Relaxed structures from a DFT study of W substituting for Al at the Σ5 (310)[001] symmetric tilt grain boundary in CsCl-type RuAl

They can include metastable forms and reference structures, such as a clean host or a free molecule. Learned potentials proposed many of the starting structures, and made any amorphous part.

A periodic cell (Al77Ru78W), relaxed in r2SCAN with the first 24 atoms held:
156
Lattice="8.9491 0 0 0 9.4332 0 0 0 25.0331" pbc="T T T"
Ru 1.492 8.683 0.612
Ru 4.475 8.683 0.612
Ru 7.458 8.683 0.612
Al 0 4.099 0.861
Al 2.983 4.099 0.861
Al 5.966 4.099 0.861
Ru 1.492 5.923 1.692
Ru 4.475 5.923 1.692
Ru 7.458 5.923 1.692
Al 0 0.98 1.961
Al 2.983 0.98 1.961
Al 5.966 0.98 1.961
Al 0 8.631 23.527
Al 2.983 8.631 23.527
Al 5.966 8.631 23.527
Ru 1.492 3.82 23.87
Ru 4.475 3.82 23.87
Ru 7.458 3.82 23.87
Al 0 1.786 24.472
Al 2.983 1.786 24.472
Al 5.966 1.786 24.472
Ru 0 6.539 24.729
Ru 2.983 6.539 24.729
Ru 5.966 6.539 24.729
Ru 1.491 2.959 2.538
Ru 4.475 2.959 2.537
Ru 7.458 2.959 2.538
Al 0 7.752 2.627
Al 2.983 7.752 2.627
Al 5.966 7.752 2.627
Al 0 4.809 3.618
Al 2.983 4.809 3.617
Al 5.966 4.809 3.617
Ru 1.492 0.103 3.682
Ru 4.475 0.103 3.682
Ru 7.457 0.103 3.682
Al 0.001 2.033 4.532
Al 2.983 2.033 4.532
Al 5.967 2.033 4.532
Ru 1.491 6.719 4.479
Ru 4.474 6.719 4.479
Ru 7.458 6.719 4.479
Ru 1.492 3.874 5.481
Ru 4.475 3.873 5.481
Ru 7.458 3.874 5.481
Al 0 8.554 5.541
Al 2.983 8.554 5.541
Al 5.967 8.554 5.541
Ru 1.492 1.043 6.421
Ru 4.476 1.043 6.421
Ru 7.459 1.043 6.422
Al 0.001 5.798 6.358
Al 2.984 5.799 6.357
Al 5.967 5.799 6.357
Al 0.001 2.889 7.38
Al 2.984 2.888 7.381
Al 5.968 2.888 7.381
Ru 1.492 7.627 7.4
Ru 4.475 7.628 7.399
Ru 7.459 7.627 7.4
Ru 1.494 4.828 8.223
Ru 4.476 4.826 8.22
Ru 7.459 4.828 8.223
Al 0.002 0.119 8.292
Al 2.985 0.12 8.291
Al 5.967 0.12 8.291
Ru 1.492 1.985 9.342
Ru 4.477 1.988 9.346
Ru 7.462 1.985 9.342
Al 0.002 6.608 9.283
Al 2.987 6.61 9.282
Al 5.965 6.61 9.282
Al 0.002 3.948 9.984
Al 2.985 3.946 9.986
Al 5.968 3.946 9.986
Ru 1.494 8.483 10.171
Ru 4.477 8.489 10.169
Ru 7.46 8.483 10.171
Al 0.002 0.808 11.016
Al 2.981 0.812 11.009
Al 5.973 0.812 11.009
Ru 1.497 5.596 11.337
Ru 4.476 5.608 11.317
Ru 7.456 5.595 11.338
Al 0.002 7.632 11.92
Al 2.988 7.649 11.929
Al 5.965 7.648 11.929
Ru 0 2.924 12.181
Ru 3.009 2.918 12.186
Ru 5.938 2.918 12.186
Ru 4.477 0.739 13.132
Ru 1.489 0.75 13.16
Ru 7.465 0.749 13.16
Al 0.002 5.359 13.379
Al 3.008 5.372 13.375
Al 5.944 5.372 13.374
Ru 1.51 3.524 14.199
Ru 4.475 3.519 14.205
Ru 7.441 3.524 14.198
Al 0.002 8.394 14.447
Al 3.007 8.421 14.465
Al 5.945 8.421 14.464
Ru 1.502 6.462 15.087
Ru 4.476 6.457 15.108
Ru 7.451 6.462 15.086
W 0.001 1.706 15.227
Al 3.006 1.681 15.153
Al 5.946 1.681 15.153
Al 0.001 4.623 16.142
Al 2.992 4.607 16.149
Al 5.96 4.607 16.149
Ru 1.492 9.306 16.184
Ru 4.476 9.312 16.2
Ru 7.46 9.306 16.183
Ru 1.496 2.709 17.026
Ru 4.476 2.707 17.02
Ru 7.456 2.709 17.026
Al 0.001 7.381 17.073
Al 2.999 7.376 17.084
Al 5.953 7.376 17.084
Ru 1.496 5.537 18.013
Ru 4.476 5.543 18.024
Ru 7.456 5.537 18.013
Al 0.001 0.856 18.085
Al 2.995 0.864 18.067
Al 5.956 0.864 18.068
Al 0.001 3.642 18.915
Al 3.008 3.641 18.928
Al 5.942 3.64 18.928
Ru 1.492 8.385 18.946
Ru 7.458 8.385 18.947
Ru 4.475 8.383 18.962
Ru 1.496 1.805 19.918
Ru 4.475 1.794 19.937
Ru 7.455 1.805 19.919
Al 0.001 6.535 19.907
Al 2.982 6.535 19.915
Al 5.968 6.535 19.915
Ru 1.492 4.604 20.773
Ru 4.475 4.609 20.786
Ru 7.458 4.605 20.772
Al 0 9.317 20.822
Al 2.979 9.313 20.822
Al 5.971 9.313 20.822
Al 0 2.819 21.812
Al 2.983 2.821 21.82
Al 5.967 2.821 21.819
Ru 1.49 7.448 21.87
Ru 4.475 7.446 21.877
Ru 7.459 7.448 21.871
Al 0 5.486 22.535
Al 2.978 5.489 22.54
Al 5.972 5.489 22.54
Ru 1.492 0.952 22.701
Ru 4.475 0.95 22.704
Ru 7.458 0.952 22.701

A periodic cell (Al77Ru78W), relaxed in r2SCAN with the first 24 atoms held:
156
Lattice="8.9491 0 0 0 9.4332 0 0 0 25.0331" pbc="T T T"
Ru 1.492 8.683 0.612
Ru 4.475 8.683 0.612
Ru 7.458 8.683 0.612
Al 0 4.099 0.861
Al 2.983 4.099 0.861
Al 5.966 4.099 0.861
Ru 1.492 5.923 1.692
Ru 4.475 5.923 1.692
Ru 7.458 5.923 1.692
Al 0 0.98 1.961
Al 2.983 0.98 1.961
Al 5.966 0.98 1.961
Al 0 8.631 23.527
Al 2.983 8.631 23.527
Al 5.966 8.631 23.527
Ru 1.492 3.82 23.87
Ru 4.475 3.82 23.87
Ru 7.458 3.82 23.87
Al 0 1.786 24.472
Al 2.983 1.786 24.472
Al 5.966 1.786 24.472
Ru 0 6.539 24.729
Ru 2.983 6.539 24.729
Ru 5.966 6.539 24.729
Ru 1.491 2.958 2.544
Ru 4.475 2.958 2.54
Ru 7.459 2.958 2.544
Al 0 7.746 2.636
Al 2.981 7.747 2.631
Al 5.968 7.748 2.631
Al 0 4.807 3.621
Al 2.978 4.804 3.623
Al 5.972 4.804 3.622
Ru 1.492 0.101 3.678
Ru 4.475 0.103 3.668
Ru 7.458 0.101 3.679
Al 0.001 2.025 4.545
Al 2.982 2.024 4.54
Al 5.968 2.025 4.54
Ru 1.493 6.715 4.495
Ru 4.475 6.705 4.477
Ru 7.457 6.716 4.495
Ru 1.491 3.868 5.497
Ru 4.475 3.865 5.481
Ru 7.459 3.868 5.497
Al 0.001 8.558 5.527
Al 3.009 8.557 5.513
Al 5.942 8.556 5.513
Ru 1.497 1.021 6.434
Ru 4.476 1.025 6.427
Ru 7.455 1.02 6.434
Al 0.001 5.781 6.352
Al 2.996 5.783 6.366
Al 5.955 5.783 6.365
Al 0.001 2.862 7.382
Al 3.004 2.859 7.376
Al 5.948 2.859 7.376
Ru 1.5 7.624 7.391
Ru 4.475 7.616 7.403
Ru 7.452 7.624 7.392
Ru 1.498 4.796 8.248
Ru 4.476 4.813 8.244
Ru 7.454 4.795 8.248
Al 0.001 0.116 8.306
Al 2.992 0.101 8.306
Al 5.96 0.101 8.306
W 0.002 6.62 9.202
Ru 1.504 1.975 9.349
Ru 4.477 1.971 9.343
Ru 7.45 1.974 9.349
Al 3.001 6.61 9.297
Al 5.951 6.61 9.297
Al 0.002 3.899 10.027
Al 3.004 3.928 10.024
Al 5.949 3.928 10.024
Ru 1.496 8.489 10.204
Ru 4.476 8.484 10.199
Ru 7.457 8.49 10.204
Al 0.003 0.824 11.021
Al 3.003 0.822 11.027
Al 5.951 0.822 11.027
Ru 1.482 5.624 11.311
Ru 7.47 5.624 11.31
Ru 4.476 5.612 11.358
Al 0.002 7.665 11.992
Al 2.991 7.651 11.976
Al 5.962 7.65 11.975
Ru 2.983 2.907 12.232
Ru 5.965 2.906 12.233
Ru 8.948 2.903 12.238
Ru 1.497 0.748 13.139
Ru 7.457 0.748 13.139
Ru 4.477 0.76 13.151
Al 0.002 5.341 13.377
Al 2.974 5.342 13.387
Al 5.979 5.342 13.387
Ru 1.491 3.514 14.234
Ru 4.475 3.521 14.232
Ru 7.46 3.514 14.234
Al 0.002 8.454 14.494
Al 2.984 8.453 14.49
Al 5.969 8.453 14.49
Ru 1.49 6.478 15.076
Ru 4.476 6.477 15.068
Ru 7.463 6.478 15.077
Al 0.001 1.681 15.161
Al 2.987 1.684 15.162
Al 5.965 1.685 15.162
Al 0.002 4.629 16.153
Al 2.984 4.631 16.153
Al 5.968 4.631 16.153
Ru 1.494 9.334 16.214
Ru 4.476 9.332 16.214
Ru 7.459 9.333 16.214
Ru 1.494 2.719 17.013
Ru 4.476 2.72 17.015
Ru 7.459 2.719 17.014
Al 0.002 7.403 17.067
Al 2.986 7.402 17.064
Al 5.966 7.402 17.064
Ru 1.493 5.562 18.019
Ru 4.476 5.562 18.017
Ru 7.459 5.562 18.019
Al 0.001 0.883 18.074
Al 2.985 0.883 18.074
Al 5.967 0.883 18.074
Al 0.001 3.639 18.895
Al 2.983 3.639 18.895
Al 5.967 3.639 18.895
Ru 1.493 8.392 18.954
Ru 4.475 8.392 18.954
Ru 7.458 8.393 18.954
Ru 1.492 1.809 19.934
Ru 4.475 1.81 19.934
Ru 7.458 1.81 19.934
Al 0.001 6.545 19.916
Al 2.984 6.544 19.916
Al 5.966 6.544 19.916
Ru 1.492 4.609 20.764
Ru 4.475 4.609 20.764
Ru 7.458 4.609 20.764
Al 0 9.318 20.822
Al 2.984 9.318 20.822
Al 5.966 9.318 20.822
Al 0 2.827 21.821
Al 2.984 2.827 21.821
Al 5.966 2.827 21.821
Ru 1.492 7.448 21.873
Ru 4.475 7.448 21.873
Ru 7.458 7.448 21.873
Al 0 5.487 22.534
Al 2.983 5.487 22.534
Al 5.966 5.487 22.534
Ru 1.492 0.953 22.701
Ru 4.475 0.953 22.701
Ru 7.458 0.953 22.701

A periodic cell (Al77Ru78W), relaxed in r2SCAN with the first 24 atoms held:
156
Lattice="8.9491 0 0 0 9.4332 0 0 0 25.0331" pbc="T T T"
Ru 1.492 8.683 0.612
Ru 4.475 8.683 0.612
Ru 7.458 8.683 0.612
Al 0 4.099 0.861
Al 2.983 4.099 0.861
Al 5.966 4.099 0.861
Ru 1.492 5.923 1.692
Ru 4.475 5.923 1.692
Ru 7.458 5.923 1.692
Al 0 0.98 1.961
Al 2.983 0.98 1.961
Al 5.966 0.98 1.961
Al 0 8.631 23.527
Al 2.983 8.631 23.527
Al 5.966 8.631 23.527
Ru 1.492 3.82 23.87
Ru 4.475 3.82 23.87
Ru 7.458 3.82 23.87
Al 0 1.786 24.472
Al 2.983 1.786 24.472
Al 5.966 1.786 24.472
Ru 0 6.539 24.729
Ru 2.983 6.539 24.729
Ru 5.966 6.539 24.729
Ru 1.491 2.959 2.543
Ru 4.475 2.957 2.537
Ru 7.458 2.959 2.543
Al 0 7.75 2.63
Al 2.98 7.753 2.626
Al 5.97 7.753 2.626
Al 0 4.806 3.622
Al 2.982 4.808 3.614
Al 5.968 4.808 3.614
Ru 1.491 0.101 3.682
Ru 4.475 0.1 3.68
Ru 7.458 0.101 3.682
Al 0.001 2.027 4.534
Al 2.981 2.028 4.533
Al 5.969 2.028 4.533
Ru 1.491 6.715 4.48
Ru 4.475 6.719 4.468
Ru 7.458 6.715 4.48
Ru 1.495 3.873 5.49
Ru 4.475 3.869 5.47
Ru 7.455 3.873 5.49
Al 0 8.548 5.547
Al 2.982 8.547 5.538
Al 5.968 8.547 5.537
Al 2.999 5.791 6.342
Al 5.952 5.79 6.341
Ru 1.499 1.033 6.428
Ru 4.476 1.034 6.418
Ru 7.453 1.033 6.428
Al 0.001 5.79 6.355
Al 0.001 2.876 7.328
Al 3.008 2.891 7.364
Al 5.944 2.891 7.364
Ru 1.498 7.598 7.403
Ru 4.476 7.606 7.389
Ru 7.453 7.598 7.403
Ru 4.476 4.828 8.246
Al 0.001 0.079 8.276
Al 3.009 0.073 8.277
Al 5.943 0.073 8.277
Ru 1.49 4.818 8.263
Ru 7.462 4.818 8.263
Ru 1.502 1.973 9.296
Ru 4.476 1.983 9.348
Ru 7.45 1.973 9.296
Al 2.998 6.635 9.296
Al 5.953 6.635 9.297
Al 0.001 6.664 9.291
W 0.002 3.88 10.041
Al 3.015 3.946 10.031
Al 5.937 3.947 10.03
Ru 1.499 8.511 10.19
Ru 4.476 8.501 10.187
Ru 7.454 8.511 10.19
Al 0.002 0.838 11
Al 2.992 0.83 11.014
Al 5.962 0.83 11.014
Ru 1.488 5.647 11.32
Ru 7.464 5.648 11.32
Ru 4.476 5.645 11.355
Al 0.001 7.698 11.969
Al 2.997 7.698 11.974
Al 5.956 7.698 11.973
Ru 3.01 2.913 12.234
Ru 5.939 2.913 12.233
Ru 0.001 2.901 12.278
Ru 1.494 0.723 13.127
Ru 4.477 0.739 13.142
Ru 7.46 0.72 13.127
Al 0.002 5.357 13.389
Al 2.977 5.353 13.382
Al 5.975 5.353 13.382
Ru 4.476 3.515 14.24
Ru 7.447 3.522 14.249
Ru 1.504 3.522 14.25
Al 0.002 8.443 14.495
Al 2.985 8.443 14.499
Al 5.968 8.443 14.499
Ru 1.493 6.469 15.09
Ru 4.476 6.468 15.077
Ru 7.46 6.469 15.09
Al 0.001 1.678 15.16
Al 2.985 1.675 15.159
Al 5.968 1.675 15.159
Al 0.001 4.623 16.161
Al 2.987 4.627 16.164
Al 5.966 4.626 16.164
Ru 1.493 9.33 16.216
Ru 4.477 9.329 16.216
Ru 7.46 9.33 16.216
Ru 1.494 2.714 17.017
Ru 4.476 2.713 17.015
Ru 7.458 2.714 17.018
Al 0.002 7.401 17.074
Al 2.985 7.401 17.072
Al 5.967 7.401 17.072
Ru 1.493 5.559 18.023
Ru 4.476 5.56 18.024
Ru 7.459 5.559 18.024
Al 0.002 0.88 18.077
Al 2.984 0.88 18.077
Al 5.968 0.88 18.077
Al 0.001 3.636 18.897
Al 2.985 3.636 18.897
Al 5.966 3.636 18.897
Ru 1.492 8.392 18.958
Ru 4.475 8.391 18.957
Ru 7.458 8.392 18.958
Ru 1.492 1.809 19.936
Ru 4.475 1.808 19.936
Ru 7.458 1.809 19.936
Al 0.001 6.543 19.918
Al 2.983 6.544 19.919
Al 5.967 6.544 19.919
Ru 1.492 4.607 20.766
Ru 4.475 4.608 20.766
Ru 7.458 4.607 20.766
Al 0 9.317 20.824
Al 2.983 9.318 20.824
Al 5.966 9.318 20.824
Al 0 2.827 21.823
Al 2.984 2.826 21.822
Al 5.966 2.826 21.822
Ru 1.492 7.448 21.875
Ru 4.475 7.448 21.875
Ru 7.458 7.448 21.875
Al 0 5.486 22.535
Al 2.983 5.487 22.535
Al 5.966 5.487 22.535
Ru 1.492 0.953 22.703
Ru 4.475 0.952 22.703
Ru 7.458 0.953 22.703

A periodic cell (Al77Ru78W), relaxed in r2SCAN with the first 24 atoms held:
156
Lattice="8.9491 0 0 0 9.4332 0 0 0 25.0331" pbc="T T T"
Ru 1.492 8.683 0.612
Ru 4.475 8.683 0.612
Ru 7.458 8.683 0.612
Al 0 4.099 0.861
Al 2.983 4.099 0.861
Al 5.966 4.099 0.861
Ru 1.492 5.923 1.692
Ru 4.475 5.923 1.692
Ru 7.458 5.923 1.692
Al 0 0.98 1.961
Al 2.983 0.98 1.961
Al 5.966 0.98 1.961
Al 0 8.631 23.527
Al 2.983 8.631 23.527
Al 5.966 8.631 23.527
Ru 1.492 3.82 23.87
Ru 4.475 3.82 23.87
Ru 7.458 3.82 23.87
Al 0 1.786 24.472
Al 2.983 1.786 24.472
Al 5.966 1.786 24.472
Ru 0 6.539 24.729
Ru 2.983 6.539 24.729
Ru 5.966 6.539 24.729
Ru 1.492 2.961 2.534
Ru 4.475 2.961 2.536
Ru 7.458 2.961 2.535
Al 0 7.754 2.625
Al 2.983 7.755 2.624
Al 5.967 7.755 2.624
Al 0.001 4.815 3.612
Al 2.985 4.816 3.613
Al 5.966 4.816 3.613
Ru 1.491 0.108 3.679
Ru 4.475 0.108 3.679
Ru 7.458 0.109 3.678
Al 0.001 2.042 4.527
Al 2.984 2.041 4.527
Al 5.967 2.041 4.527
Ru 1.492 6.725 4.475
Ru 4.475 6.728 4.474
Ru 7.457 6.725 4.475
Ru 1.494 3.885 5.472
Ru 4.476 3.884 5.476
Ru 7.457 3.886 5.473
Al 0.001 8.567 5.534
Al 2.981 8.568 5.531
Al 5.97 8.568 5.531
Ru 1.493 1.061 6.415
Ru 4.476 1.059 6.415
Ru 7.459 1.061 6.415
Al 0.001 5.812 6.352
Al 2.991 5.811 6.354
Al 5.961 5.811 6.354
Al 0.002 2.909 7.37
Al 2.989 2.908 7.376
Al 5.964 2.908 7.377
Ru 1.495 7.646 7.386
Ru 7.458 7.646 7.386
Ru 4.476 7.654 7.38
Ru 1.498 4.845 8.212
Ru 4.477 4.841 8.227
Ru 7.456 4.845 8.212
Al 0.002 0.136 8.283
Al 2.985 0.143 8.284
Al 5.968 0.143 8.284
Al 0.002 6.644 9.249
Al 3.002 6.644 9.248
Al 5.951 6.644 9.248
Ru 1.492 2.01 9.329
Ru 4.477 2.012 9.347
Ru 7.463 2.01 9.329
Al 0.003 3.97 9.976
Al 2.982 3.966 10.001
Al 5.972 3.966 10.001
Ru 1.5 8.513 10.156
Ru 4.477 8.521 10.159
Ru 7.455 8.513 10.156
Al 0.003 0.846 10.997
Al 2.979 0.843 11.005
Al 5.976 0.843 11.005
Ru 4.477 5.632 11.332
Ru 1.475 5.679 11.273
Ru 7.479 5.68 11.274
Al 2.995 7.683 11.921
Al 5.959 7.684 11.922
Al 0.003 7.754 11.932
Ru 3.008 2.934 12.223
Ru 5.943 2.935 12.223
Ru 0 2.963 12.2
Ru 1.497 0.744 13.129
Ru 7.458 0.74 13.13
Ru 4.477 0.767 13.128
W 0.003 5.367 13.364
Al 2.941 5.365 13.369
Al 6.012 5.365 13.369
Ru 4.476 3.516 14.234
Ru 1.483 3.499 14.251
Ru 7.469 3.499 14.251
Al 0.002 8.396 14.458
Al 2.984 8.404 14.469
Al 5.968 8.404 14.469
Ru 4.477 6.437 15.087
Al 0.002 1.635 15.161
Al 2.999 1.643 15.162
Al 5.955 1.643 15.162
Ru 1.488 6.425 15.168
Ru 7.465 6.426 15.168
Al 0.002 4.568 16.207
Al 2.998 4.585 16.18
Al 5.955 4.585 16.18
Ru 1.494 9.281 16.195
Ru 4.476 9.295 16.196
Ru 7.459 9.28 16.195
Ru 1.499 2.678 17.019
Ru 4.477 2.68 17.024
Ru 7.454 2.678 17.02
Al 0.002 7.391 17.112
Al 3.01 7.395 17.112
Al 5.943 7.395 17.112
Ru 1.495 5.532 18.04
Ru 4.476 5.532 18.034
Ru 7.457 5.532 18.04
Al 0.002 0.843 18.065
Al 2.985 0.842 18.069
Al 5.967 0.842 18.069
Al 0.001 3.606 18.907
Al 2.986 3.61 18.905
Al 5.965 3.61 18.905
Ru 1.494 8.372 18.971
Ru 4.475 8.377 18.982
Ru 7.457 8.372 18.971
Ru 1.491 1.786 19.933
Ru 4.475 1.787 19.933
Ru 7.459 1.786 19.933
Al 0.001 6.528 19.928
Al 2.985 6.526 19.929
Al 5.965 6.527 19.929
Ru 1.492 4.592 20.773
Ru 4.475 4.593 20.773
Ru 7.458 4.592 20.773
Al 0 9.304 20.828
Al 2.98 9.308 20.833
Al 5.97 9.308 20.833
Al 0 2.815 21.819
Al 2.985 2.814 21.819
Al 5.965 2.814 21.819
Ru 1.491 7.438 21.883
Ru 4.475 7.438 21.884
Ru 7.458 7.438 21.883
Al 0.001 5.478 22.538
Al 2.983 5.477 22.538
Al 5.967 5.477 22.538
Ru 1.491 0.949 22.706
Ru 4.475 0.948 22.707
Ru 7.458 0.949 22.706

A periodic cell (Al77Ru78W), relaxed in r2SCAN with the first 24 atoms held:
156
Lattice="8.9491 0 0 0 9.4332 0 0 0 25.0331" pbc="T T T"
Ru 1.492 8.683 0.612
Ru 4.475 8.683 0.612
Ru 7.458 8.683 0.612
Al 0 4.099 0.861
Al 2.983 4.099 0.861
Al 5.966 4.099 0.861
Ru 1.492 5.923 1.692
Ru 4.475 5.923 1.692
Ru 7.458 5.923 1.692
Al 0 0.98 1.961
Al 2.983 0.98 1.961
Al 5.966 0.98 1.961
Al 0 8.631 23.527
Al 2.983 8.631 23.527
Al 5.966 8.631 23.527
Ru 1.492 3.82 23.87
Ru 4.475 3.82 23.87
Ru 7.458 3.82 23.87
Al 0 1.786 24.472
Al 2.983 1.786 24.472
Al 5.966 1.786 24.472
Ru 0 6.539 24.729
Ru 2.983 6.539 24.729
Ru 5.966 6.539 24.729
Ru 1.491 2.959 2.538
Ru 4.475 2.959 2.539
Ru 7.458 2.959 2.538
Al 0 7.75 2.632
Al 2.983 7.75 2.632
Al 5.967 7.75 2.632
Al 0.001 4.811 3.62
Al 2.983 4.81 3.619
Al 5.967 4.81 3.619
Ru 1.491 0.102 3.682
Ru 4.475 0.102 3.683
Ru 7.458 0.102 3.683
Al 0.001 2.033 4.532
Al 2.98 2.035 4.529
Al 5.97 2.035 4.528
Ru 1.491 6.718 4.488
Ru 4.475 6.715 4.483
Ru 7.459 6.718 4.487
Ru 1.492 3.873 5.483
Ru 4.476 3.874 5.481
Ru 7.459 3.873 5.483
Al 2.982 8.549 5.544
Al 5.968 8.549 5.543
Al 0.001 8.551 5.548
Ru 1.492 1.042 6.42
Ru 4.476 1.045 6.408
Ru 7.46 1.042 6.42
Al 0.001 5.787 6.37
Al 2.983 5.794 6.369
Al 5.969 5.794 6.369
Al 0.002 2.886 7.385
Al 2.984 2.887 7.376
Al 5.968 2.887 7.377
Ru 1.492 7.625 7.419
Ru 4.476 7.623 7.401
Ru 7.46 7.626 7.42
Ru 1.499 4.811 8.244
Ru 4.477 4.816 8.231
Ru 7.455 4.811 8.244
Al 0.002 0.118 8.282
Al 2.999 0.119 8.27
Al 5.954 0.119 8.27
Al 0.002 6.59 9.248
Ru 1.5 1.964 9.346
Ru 4.477 1.975 9.33
Ru 7.455 1.964 9.345
Al 2.999 6.604 9.278
Al 5.954 6.604 9.277
Al 0.002 3.925 10.006
Al 3.001 3.926 10.003
Al 5.953 3.927 10.003
Ru 1.48 8.474 10.213
Ru 4.477 8.486 10.182
Ru 7.473 8.474 10.213
Al 0.003 0.848 11.014
Al 3 0.822 11.008
Al 5.954 0.821 11.008
Ru 4.477 5.628 11.341
Ru 1.473 5.657 11.319
Ru 7.481 5.659 11.318
W 0.003 7.634 12.008
Al 3.027 7.669 11.991
Al 5.927 7.67 11.991
Ru 0.002 2.918 12.231
Ru 2.978 2.908 12.222
Ru 5.973 2.907 12.222
Ru 4.477 0.735 13.134
Ru 1.49 0.784 13.133
Ru 7.465 0.783 13.134
Al 0.002 5.289 13.407
Al 2.963 5.334 13.371
Al 5.991 5.334 13.37
Ru 1.501 3.501 14.246
Ru 4.476 3.517 14.219
Ru 7.452 3.501 14.245
Al 0.003 8.477 14.486
Al 2.968 8.459 14.49
Al 5.985 8.459 14.49
Ru 4.477 6.481 15.045
Ru 1.484 6.485 15.062
Ru 7.47 6.485 15.062
Al 0.002 1.685 15.171
Al 2.997 1.68 15.165
Al 5.956 1.68 15.165
Al 2.984 4.639 16.142
Al 5.969 4.639 16.142
Al 0.002 4.632 16.156
Ru 1.494 9.338 16.222
Ru 4.477 9.325 16.21
Ru 7.46 9.338 16.222
Ru 1.496 2.719 17.015
Ru 4.477 2.726 17.011
Ru 7.457 2.719 17.015
Al 0.002 7.399 17.061
Al 2.985 7.396 17.055
Al 5.968 7.396 17.055
Ru 1.494 5.562 18.016
Ru 4.477 5.562 18.009
Ru 7.458 5.562 18.016
Al 0.001 0.888 18.082
Al 2.991 0.887 18.074
Al 5.961 0.887 18.074
Al 0.001 3.64 18.896
Al 2.985 3.642 18.895
Al 5.966 3.641 18.895
Ru 1.494 8.393 18.949
Ru 4.476 8.391 18.95
Ru 7.457 8.393 18.95
Ru 1.494 1.811 19.936
Ru 4.475 1.812 19.935
Ru 7.456 1.811 19.936
Al 0.001 6.545 19.913
Al 2.985 6.544 19.913
Al 5.966 6.544 19.913
Ru 1.492 4.609 20.764
Ru 4.475 4.611 20.763
Ru 7.458 4.609 20.764
Al 0 9.318 20.82
Al 2.985 9.317 20.82
Al 5.966 9.318 20.82
Al 0 2.828 21.821
Al 2.984 2.829 21.822
Al 5.966 2.829 21.822
Ru 1.492 7.45 21.871
Ru 4.475 7.449 21.871
Ru 7.458 7.45 21.871
Al 0 5.488 22.533
Al 2.983 5.489 22.534
Al 5.966 5.489 22.534
Ru 1.492 0.953 22.701
Ru 4.475 0.953 22.701
Ru 7.458 0.953 22.701
